Relaxed structures from a DFT study of PH3 adsorbed on fluorinated monoclinic ZrO2(-111), with 18.0 F per nm²

They can include metastable forms and reference structures, such as a clean host or a free molecule. Learned potentials proposed many of the starting structures, and made any amorphous part.

A slab (F48H3O48PZr36), relaxed in r2SCAN+rVV10 with the first 48 atoms held:
136
Lattice="11.9703 0 0 -4.9808 11.1149 0 0 0 28" pbc="T T F"
F 9.416 1.998 5.005
F 3.769 5.708 5.004
F -1.879 9.416 5
F 6.556 1.361 5.582
F 0.907 5.067 5.582
F 7.224 8.771 5.582
F 2.499 2.95 5.812
F 8.819 6.657 5.812
F 3.168 10.36 5.813
F -0.054 2.424 5.918
F 6.268 6.127 5.92
F 0.618 9.832 5.919
F 1.662 0.015 6.116
F 7.983 3.722 6.116
F 2.332 7.427 6.116
F 10.669 0.321 6.457
F 5.018 4.027 6.457
F -0.633 7.733 6.457
Zr 9.733 2.516 6.792
Zr 4.082 6.221 6.792
Zr -1.568 9.925 6.79
O 4.276 0.652 6.855
O -1.375 4.358 6.854
O 4.945 8.062 6.856
Zr 6.382 0.217 7.083
Zr 0.731 3.923 7.081
Zr 7.05 7.628 7.082
Zr 3.832 2.529 7.253
Zr -1.818 6.235 7.253
Zr 4.502 9.94 7.253
F 8.421 0.907 7.529
F 2.77 4.612 7.528
F -2.88 8.319 7.529
Zr 0.495 0.382 7.725
Zr 6.815 4.087 7.724
Zr 1.165 7.793 7.724
F 1.828 2.098 7.913
F 8.149 5.802 7.914
F 2.499 9.507 7.915
O 5.924 2.207 7.965
O 0.273 5.912 7.965
O 6.593 9.617 7.966
O -0.662 2.122 8.224
O 5.658 5.827 8.225
O 0.008 9.533 8.225
O 8.57 3.279 8.473
O 2.92 6.984 8.473
O -2.73 10.69 8.473
O 3.853 2.969 9.193
O -1.799 6.671 9.211
O 4.522 10.372 9.201
O 6.659 0.241 9.513
O 1.002 3.951 9.519
O 7.336 7.658 9.54
O 0.229 0.286 9.841
O 6.544 3.997 9.84
O 0.891 7.7 9.843
Zr 5.563 2.019 10.122
Zr 6.214 9.438 10.146
Zr -0.101 5.733 10.155
O 4.246 0.464 10.291
Zr -0.285 2.364 10.326
O -1.398 4.165 10.322
Zr 6.044 6.079 10.343
O 4.915 7.875 10.305
Zr 0.391 9.777 10.333
O 9.719 1.737 10.542
Zr 8.603 3.534 10.54
Zr 2.958 7.244 10.544
Zr -2.685 10.956 10.525
O 4.082 5.443 10.577
O -1.579 9.147 10.571
Zr 2.776 3.883 10.74
Zr 8.44 0.175 10.762
Zr -2.855 7.569 10.777
O 1.776 1.908 11.03
O 8.105 5.607 11.041
O 2.454 9.316 11.028
O 7.313 1.954 11.369
O 1.68 5.665 11.369
O -3.975 9.371 11.4
O 4.47 2.917 11.671
O -1.185 6.613 11.734
O 5.168 10.36 11.698
O -0.272 2.576 12.402
O 6.105 6.409 12.405
O 0.43 10.087 12.388
O 2.635 0.076 12.649
O 8.949 3.732 12.639
O 3.31 7.486 12.671
O 2.404 3.684 12.886
F 6.466 3.838 12.945
O 3.063 11.113 12.908
O -3.235 7.384 12.958
F 0.835 7.539 12.952
Zr 1.496 1.825 13.138
Zr 7.829 5.511 13.138
Zr 2.17 9.243 13.124
F 0.168 0.073 13.169
F 5.545 1.3 13.358
F -0.035 4.953 13.37
F 6.22 8.794 13.474
Zr 4.476 3.365 13.616
Zr -3.608 9.396 13.646
Zr -1.105 7.066 13.74
Zr 5.105 10.797 13.712
Zr 7.592 2.018 13.767
Zr 2.01 5.688 13.77
O 4.123 5.264 13.923
O -1.542 8.977 13.888
O 9.664 1.592 14.022
Zr -1.41 3.391 14.085
Zr 4.932 7.129 14.126
Zr -0.733 10.831 14.101
F -2.301 5.459 14.303
F 3.295 1.851 14.423
F 3.906 9.259 14.434
F 0.993 9.574 14.748
F 0.367 2.26 14.762
F 6.706 5.935 14.767
F 8.323 3.532 14.949
F 0.414 6.585 15.036
F 2.863 7.095 15.02
F -2.864 10.829 14.962
F 5.809 2.969 15.063
F 7.412 0.856 15.268
F 1.956 4.492 15.265
F 7.981 8.475 15.277
F 6.085 10.596 15.354
F 4.556 0.147 15.915
F -1.13 3.92 15.892
F 5.263 7.607 15.922
P -1.926 7.279 16.588
H 8.845 6.693 17.032
H -2.04 8.537 17.209
H -1.022 6.656 17.473

A slab (F48H3O48PZr36), relaxed in r2SCAN+rVV10 with the first 48 atoms held:
136
Lattice="11.9703 0 0 -4.9808 11.1149 0 0 0 28" pbc="T T F"
F 9.416 1.998 5.005
F 3.769 5.708 5.004
F -1.879 9.416 5
F 6.556 1.361 5.582
F 0.907 5.067 5.582
F 7.224 8.771 5.582
F 2.499 2.95 5.812
F 8.819 6.657 5.812
F 3.168 10.36 5.813
F -0.054 2.424 5.918
F 6.268 6.127 5.92
F 0.618 9.832 5.919
F 1.662 0.015 6.116
F 7.983 3.722 6.116
F 2.332 7.427 6.116
F 10.669 0.321 6.457
F 5.018 4.027 6.457
F -0.633 7.733 6.457
Zr 9.733 2.516 6.792
Zr 4.082 6.221 6.792
Zr -1.568 9.925 6.79
O 4.276 0.652 6.855
O -1.375 4.358 6.854
O 4.945 8.062 6.856
Zr 6.382 0.217 7.083
Zr 0.731 3.923 7.081
Zr 7.05 7.628 7.082
Zr 3.832 2.529 7.253
Zr -1.818 6.235 7.253
Zr 4.502 9.94 7.253
F 8.421 0.907 7.529
F 2.77 4.612 7.528
F -2.88 8.319 7.529
Zr 0.495 0.382 7.725
Zr 6.815 4.087 7.724
Zr 1.165 7.793 7.724
F 1.828 2.098 7.913
F 8.149 5.802 7.914
F 2.499 9.507 7.915
O 5.924 2.207 7.965
O 0.273 5.912 7.965
O 6.593 9.617 7.966
O -0.662 2.122 8.224
O 5.658 5.827 8.225
O 0.008 9.533 8.225
O 8.57 3.279 8.473
O 2.92 6.984 8.473
O -2.73 10.69 8.473
O 3.854 2.961 9.196
O -1.799 6.676 9.193
O 4.522 10.377 9.213
O 6.667 0.245 9.535
O 1.005 3.943 9.503
O 7.32 7.661 9.522
O 0.222 0.29 9.844
O 6.546 3.99 9.84
O 0.894 7.703 9.838
Zr 5.559 2.019 10.13
Zr -0.093 5.724 10.12
Zr 6.213 9.441 10.159
O 4.25 0.464 10.307
Zr -0.282 2.365 10.331
O -1.403 4.168 10.29
Zr 6.037 6.071 10.331
O 4.918 7.87 10.322
Zr 0.392 9.779 10.338
Zr 8.611 3.546 10.534
Zr 2.953 7.237 10.539
Zr -2.692 10.951 10.543
O 9.726 1.74 10.571
O 4.072 5.438 10.554
O -1.574 9.15 10.568
Zr 2.773 3.882 10.741
Zr -2.877 7.59 10.742
Zr 8.446 0.169 10.789
O 1.783 1.909 11.028
O 8.094 5.617 11.026
O 2.46 9.309 11.039
O 7.331 1.958 11.393
O 1.661 5.657 11.354
O -3.971 9.375 11.376
O 4.479 2.938 11.675
O -1.175 6.628 11.673
O 5.131 10.327 11.744
O -0.236 2.671 12.392
O 6.062 6.323 12.403
O 0.436 10.064 12.399
O 8.984 3.807 12.643
O 2.65 0.084 12.67
O 3.299 7.422 12.651
O 2.405 3.709 12.894
O -3.24 7.394 12.888
F 0.165 0.138 12.954
F 6.497 3.813 12.975
F 0.834 7.521 12.958
O 3.067 11.096 12.956
Zr 1.511 1.837 13.131
Zr 7.83 5.535 13.141
Zr 2.182 9.219 13.127
F 5.545 1.317 13.367
F -0.09 5.003 13.362
F 6.278 8.674 13.378
Zr 4.482 3.377 13.632
Zr -1.158 7.068 13.619
Zr 7.614 1.999 13.716
Zr 5.202 10.788 13.749
Zr 1.96 5.705 13.776
Zr -3.652 9.395 13.774
O 9.712 1.577 13.915
O -1.54 8.96 13.947
O 4.053 5.259 14.032
Zr -1.409 3.414 14.077
Zr 4.918 7.091 14.085
Zr -0.72 10.815 14.113
F 4.01 9.169 14.305
F 3.283 1.882 14.429
F -2.344 5.567 14.431
F 0.329 2.16 14.746
F 6.676 5.915 14.76
F 1.049 9.613 14.76
F 8.385 3.461 14.946
F 2.732 7.177 14.983
F 6.737 10.309 15.034
F -2.785 10.822 15.011
F 5.76 3.03 15.101
F 0.176 6.669 15.069
F 7.34 0.949 15.286
F 1.772 4.542 15.273
F 8.245 8.2 15.267
F 4.621 0.224 15.894
F -1.13 3.824 15.904
F 5.243 7.65 15.877
P 4.445 10.966 16.621
H 3.273 10.349 17.091
H 9.283 1.108 17.239
H 5.383 10.382 17.495

A slab (F48H3O48PZr36), relaxed in r2SCAN+rVV10 with the first 48 atoms held:
136
Lattice="11.9703 0 0 -4.9808 11.1149 0 0 0 28" pbc="T T F"
F 9.416 1.998 5.005
F 3.769 5.708 5.004
F -1.879 9.416 5
F 6.556 1.361 5.582
F 0.907 5.067 5.582
F 7.224 8.771 5.582
F 2.499 2.95 5.812
F 8.819 6.657 5.812
F 3.168 10.36 5.813
F -0.054 2.424 5.918
F 6.268 6.127 5.92
F 0.618 9.832 5.919
F 1.662 0.015 6.116
F 7.983 3.722 6.116
F 2.332 7.427 6.116
F 10.669 0.321 6.457
F 5.018 4.027 6.457
F -0.633 7.733 6.457
Zr 9.733 2.516 6.792
Zr 4.082 6.221 6.792
Zr -1.568 9.925 6.79
O 4.276 0.652 6.855
O -1.375 4.358 6.854
O 4.945 8.062 6.856
Zr 6.382 0.217 7.083
Zr 0.731 3.923 7.081
Zr 7.05 7.628 7.082
Zr 3.832 2.529 7.253
Zr -1.818 6.235 7.253
Zr 4.502 9.94 7.253
F 8.421 0.907 7.529
F 2.77 4.612 7.528
F -2.88 8.319 7.529
Zr 0.495 0.382 7.725
Zr 6.815 4.087 7.724
Zr 1.165 7.793 7.724
F 1.828 2.098 7.913
F 8.149 5.802 7.914
F 2.499 9.507 7.915
O 5.924 2.207 7.965
O 0.273 5.912 7.965
O 6.593 9.617 7.966
O -0.662 2.122 8.224
O 5.658 5.827 8.225
O 0.008 9.533 8.225
O 8.57 3.279 8.473
O 2.92 6.984 8.473
O -2.73 10.69 8.473
O 3.854 2.961 9.196
O -1.799 6.676 9.193
O 4.522 10.377 9.213
O 6.667 0.245 9.535
O 1.005 3.943 9.504
O 7.32 7.66 9.522
O 0.222 0.29 9.844
O 6.547 3.99 9.84
O 0.894 7.703 9.838
Zr 5.558 2.02 10.131
Zr -0.092 5.724 10.12
Zr 6.214 9.441 10.159
O 4.25 0.464 10.307
Zr -0.281 2.365 10.332
O -1.403 4.168 10.29
Zr 6.037 6.071 10.33
O 4.919 7.87 10.322
Zr 0.392 9.779 10.339
Zr 8.612 3.546 10.533
Zr 2.954 7.237 10.539
Zr -2.692 10.951 10.543
O 9.726 1.739 10.571
O 4.072 5.438 10.553
O -1.573 9.15 10.569
Zr 2.775 3.882 10.743
Zr -2.877 7.59 10.742
Zr 8.446 0.168 10.788
O 1.783 1.909 11.028
O 8.095 5.616 11.027
O 2.46 9.309 11.039
O 7.331 1.957 11.393
O 1.661 5.657 11.356
O -3.971 9.375 11.375
O 4.48 2.938 11.677
O -1.175 6.627 11.673
O 5.132 10.326 11.743
O -0.236 2.671 12.391
O 6.061 6.319 12.403
O 0.438 10.069 12.399
O 8.982 3.804 12.644
O 2.649 0.083 12.67
O 3.299 7.423 12.65
O 2.404 3.709 12.895
O -3.24 7.393 12.888
F 0.165 0.138 12.953
F 6.496 3.809 12.987
F 0.833 7.523 12.957
O 3.069 11.095 12.956
Zr 1.511 1.837 13.13
Zr 7.829 5.534 13.142
Zr 2.182 9.218 13.128
F 5.546 1.323 13.376
F -0.091 5.004 13.362
F 6.278 8.672 13.377
Zr 4.478 3.379 13.639
Zr -1.16 7.069 13.619
Zr 7.621 1.998 13.709
Zr 5.203 10.787 13.748
Zr 1.959 5.707 13.774
Zr -3.651 9.396 13.773
O 9.715 1.577 13.914
O -1.539 8.961 13.945
O 4.049 5.262 14.033
Zr -1.408 3.414 14.078
Zr 4.918 7.092 14.086
Zr -0.72 10.817 14.115
F 4.011 9.168 14.305
F 3.279 1.88 14.429
F -2.344 5.565 14.43
F 0.328 2.16 14.746
F 6.676 5.92 14.76
F 1.05 9.615 14.76
F 8.384 3.46 14.945
F 2.727 7.183 14.98
F 6.737 10.308 15.034
F -2.785 10.82 15.011
F 5.734 3.045 15.121
F 0.174 6.67 15.069
F 7.337 0.96 15.284
F 1.77 4.545 15.272
F 8.247 8.201 15.266
F 4.618 0.222 15.897
F -1.132 3.82 15.906
F 5.239 7.649 15.878
P 4.442 10.964 16.619
H 3.265 10.349 17.084
H 9.282 1.105 17.241
H 5.375 10.373 17.493

A slab (F48H3O48PZr36), relaxed in r2SCAN+rVV10 with the first 48 atoms held:
136
Lattice="11.9703 0 0 -4.9808 11.1149 0 0 0 28" pbc="T T F"
F 9.416 1.998 5.005
F 3.769 5.708 5.004
F -1.879 9.416 5
F 6.556 1.361 5.582
F 0.907 5.067 5.582
F 7.224 8.771 5.582
F 2.499 2.95 5.812
F 8.819 6.657 5.812
F 3.168 10.36 5.813
F -0.054 2.424 5.918
F 6.268 6.127 5.92
F 0.618 9.832 5.919
F 1.662 0.015 6.116
F 7.983 3.722 6.116
F 2.332 7.427 6.116
F 10.669 0.321 6.457
F 5.018 4.027 6.457
F -0.633 7.733 6.457
Zr 9.733 2.516 6.792
Zr 4.082 6.221 6.792
Zr -1.568 9.925 6.79
O 4.276 0.652 6.855
O -1.375 4.358 6.854
O 4.945 8.062 6.856
Zr 6.382 0.217 7.083
Zr 0.731 3.923 7.081
Zr 7.05 7.628 7.082
Zr 3.832 2.529 7.253
Zr -1.818 6.235 7.253
Zr 4.502 9.94 7.253
F 8.421 0.907 7.529
F 2.77 4.612 7.528
F -2.88 8.319 7.529
Zr 0.495 0.382 7.725
Zr 6.815 4.087 7.724
Zr 1.165 7.793 7.724
F 1.828 2.098 7.913
F 8.149 5.802 7.914
F 2.499 9.507 7.915
O 5.924 2.207 7.965
O 0.273 5.912 7.965
O 6.593 9.617 7.966
O -0.662 2.122 8.224
O 5.658 5.827 8.225
O 0.008 9.533 8.225
O 8.57 3.279 8.473
O 2.92 6.984 8.473
O -2.73 10.69 8.473
O 3.852 2.961 9.201
O -1.797 6.675 9.193
O 4.521 10.376 9.211
O 6.667 0.248 9.54
O 1.008 3.946 9.513
O 7.321 7.656 9.519
O 0.221 0.29 9.844
O 6.549 3.991 9.841
O 0.894 7.702 9.84
Zr 5.544 2.029 10.146
Zr -0.088 5.724 10.122
Zr 6.218 9.438 10.156
O 4.246 0.464 10.306
Zr -0.279 2.367 10.333
O -1.405 4.169 10.291
Zr 6.035 6.068 10.327
O 4.922 7.869 10.324
Zr 0.393 9.784 10.343
Zr 8.615 3.546 10.525
O 4.068 5.442 10.543
Zr 2.953 7.239 10.54
Zr -2.692 10.949 10.544
O 9.721 1.737 10.571
O -1.568 9.148 10.577
Zr -2.875 7.588 10.74
Zr 8.446 0.159 10.778
Zr 2.789 3.88 10.761
O 1.784 1.906 11.027
O 8.095 5.613 11.03
O 2.455 9.312 11.042
O 7.325 1.961 11.401
O 1.663 5.659 11.369
O -3.971 9.37 11.37
O 4.498 2.949 11.697
O -1.181 6.622 11.671
O 5.135 10.318 11.735
O -0.24 2.676 12.388
O 6.049 6.282 12.402
O 0.454 10.114 12.405
O 8.956 3.78 12.648
O 3.298 7.436 12.639
O 2.641 0.077 12.671
O 2.393 3.703 12.908
O -3.246 7.389 12.887
F 0.815 7.543 12.945
F 0.166 0.129 12.955
O 3.085 11.089 12.96
Zr 1.5 1.833 13.123
Zr 7.817 5.529 13.139
Zr 2.179 9.216 13.138
F 6.487 3.779 13.166
F -0.105 5.005 13.359
F 6.285 8.658 13.37
F 5.551 1.384 13.473
Zr 7.693 1.988 13.645
Zr -1.174 7.071 13.616
Zr 4.435 3.387 13.711
Zr 5.215 10.771 13.741
Zr 1.942 5.723 13.766
Zr -3.641 9.392 13.771
O 9.757 1.568 13.891
O -1.528 8.969 13.923
O 4.014 5.297 14.02
Zr -1.402 3.421 14.101
Zr 4.91 7.096 14.084
Zr -0.719 10.834 14.124
F 4.019 9.163 14.302
F 3.236 1.849 14.434
F -2.354 5.557 14.423
F 0.325 2.167 14.748
F 6.687 5.965 14.762
F 1.057 9.641 14.768
F 2.674 7.236 14.95
F 8.432 3.424 14.961
F 6.732 10.287 15.037
F -2.789 10.8 15.019
F 0.159 6.674 15.062
F 7.309 1.068 15.277
F 1.764 4.563 15.269
F 8.275 8.197 15.266
F 5.415 3.187 15.353
F 4.592 0.196 15.921
F -1.099 3.85 15.916
F 5.191 7.625 15.891
P 4.397 10.991 16.587
H 3.198 10.41 17.037
H 9.266 1.141 17.193
H 5.307 10.378 17.47

A slab (F48H3O48PZr36), relaxed in r2SCAN+rVV10 with the first 48 atoms held:
136
Lattice="11.9703 0 0 -4.9808 11.1149 0 0 0 28" pbc="T T F"
F 9.416 1.998 5.005
F 3.769 5.708 5.004
F -1.879 9.416 5
F 6.556 1.361 5.582
F 0.907 5.067 5.582
F 7.224 8.771 5.582
F 2.499 2.95 5.812
F 8.819 6.657 5.812
F 3.168 10.36 5.813
F -0.054 2.424 5.918
F 6.268 6.127 5.92
F 0.618 9.832 5.919
F 1.662 0.015 6.116
F 7.983 3.722 6.116
F 2.332 7.427 6.116
F 10.669 0.321 6.457
F 5.018 4.027 6.457
F -0.633 7.733 6.457
Zr 9.733 2.516 6.792
Zr 4.082 6.221 6.792
Zr -1.568 9.925 6.79
O 4.276 0.652 6.855
O -1.375 4.358 6.854
O 4.945 8.062 6.856
Zr 6.382 0.217 7.083
Zr 0.731 3.923 7.081
Zr 7.05 7.628 7.082
Zr 3.832 2.529 7.253
Zr -1.818 6.235 7.253
Zr 4.502 9.94 7.253
F 8.421 0.907 7.529
F 2.77 4.612 7.528
F -2.88 8.319 7.529
Zr 0.495 0.382 7.725
Zr 6.815 4.087 7.724
Zr 1.165 7.793 7.724
F 1.828 2.098 7.913
F 8.149 5.802 7.914
F 2.499 9.507 7.915
O 5.924 2.207 7.965
O 0.273 5.912 7.965
O 6.593 9.617 7.966
O -0.662 2.122 8.224
O 5.658 5.827 8.225
O 0.008 9.533 8.225
O 8.57 3.279 8.473
O 2.92 6.984 8.473
O -2.73 10.69 8.473
O 3.851 2.963 9.199
O -1.799 6.671 9.198
O 4.521 10.374 9.201
O 6.658 0.242 9.516
O 1.005 3.946 9.512
O 7.324 7.653 9.513
O 0.223 0.289 9.84
O 6.544 3.992 9.84
O 0.893 7.699 9.839
Zr 5.557 2.02 10.127
Zr -0.093 5.725 10.125
Zr 6.227 9.43 10.129
O 4.253 0.462 10.312
Zr -0.285 2.362 10.337
O -1.399 4.166 10.307
Zr 6.035 6.067 10.335
O 4.922 7.872 10.315
Zr 0.386 9.772 10.338
Zr 8.608 3.541 10.543
Zr 2.955 7.245 10.544
Zr -2.693 10.95 10.544
O 9.72 1.736 10.565
O 4.069 5.441 10.56
O -1.579 9.146 10.565
Zr 2.768 3.884 10.749
Zr -2.881 7.588 10.748
Zr 8.421 0.176 10.754
O 1.779 1.908 11.034
O 8.097 5.614 11.03
O 2.449 9.315 11.036
O 7.321 1.957 11.374
O 1.668 5.663 11.367
O -3.98 9.369 11.368
O 4.477 2.939 11.681
O -1.174 6.638 11.682
O 5.146 10.344 11.692
O -0.252 2.625 12.405
O 6.059 6.311 12.405
O 0.417 10.027 12.407
O 2.667 0.085 12.657
O 8.99 3.798 12.655
O 3.334 7.488 12.658
O 2.4 3.695 12.903
O -3.251 7.395 12.898
O 3.068 11.095 12.906
F 0.179 0.105 12.963
F 6.503 3.799 12.973
F 0.847 7.505 12.971
Zr 1.512 1.819 13.144
Zr 7.829 5.524 13.143
Zr 2.179 9.223 13.149
F 5.544 1.279 13.347
F 6.224 8.672 13.341
F -0.1 4.981 13.357
Zr 4.493 3.365 13.627
Zr -1.159 7.066 13.627
Zr 5.169 10.772 13.635
Zr 7.593 1.967 13.784
Zr 1.943 5.678 13.802
Zr -3.705 9.378 13.799
O 9.698 1.539 13.984
O 4.047 5.244 14.024
O -1.595 8.948 14.007
Zr -1.416 3.383 14.099
Zr 4.907 7.085 14.099
Zr -0.744 10.793 14.102
F 3.296 1.878 14.431
F -2.355 5.579 14.432
F 3.975 9.277 14.426
F 0.34 2.171 14.758
F 6.664 5.882 14.758
F 1.011 9.582 14.76
F 8.4 3.441 14.972
F 2.741 7.167 14.973
F 6.558 10.307 15.04
F -2.893 10.862 14.974
F 5.829 2.942 15.066
F 0.185 6.642 15.066
F 7.39 0.813 15.274
F 1.772 4.52 15.294
F 8.12 8.207 15.286
F 4.566 0.198 15.886
F -1.084 3.904 15.884
F 5.239 7.614 15.882
H 4.481 10.897 16.724
H 11.082 1.057 16.927
H 9.164 1.779 17.164
P 9.936 0.712 17.689
